Relaxed surfaces of Ta2HfHg (P4/nmm)

Miller indices refer to the conventional cell with roughly a = 3.3 Å, c = 14.1 Å. A slab's termination, or an adsorbate's site, needn't be the most stable one. Unless it was free, the lattice is the bulk crystal's, which may come from another functional.

A (001) slab (2 Hf, 2 Hg and 4 Ta atoms), relaxed in r2SCAN:
8
Lattice="3.3333 0 0 0 3.3333 0 0 0 27.2362" pbc="T T F"
Hg 2.5 2.5 7.503
Hf 0.833 0.833 9.408
Ta 2.5 2.5 11.209
Ta 0.833 0.833 12.793
Ta 2.5 2.5 14.443
Ta 0.833 0.833 16.027
Hf 2.5 2.5 17.828
Hg 0.833 0.833 19.733
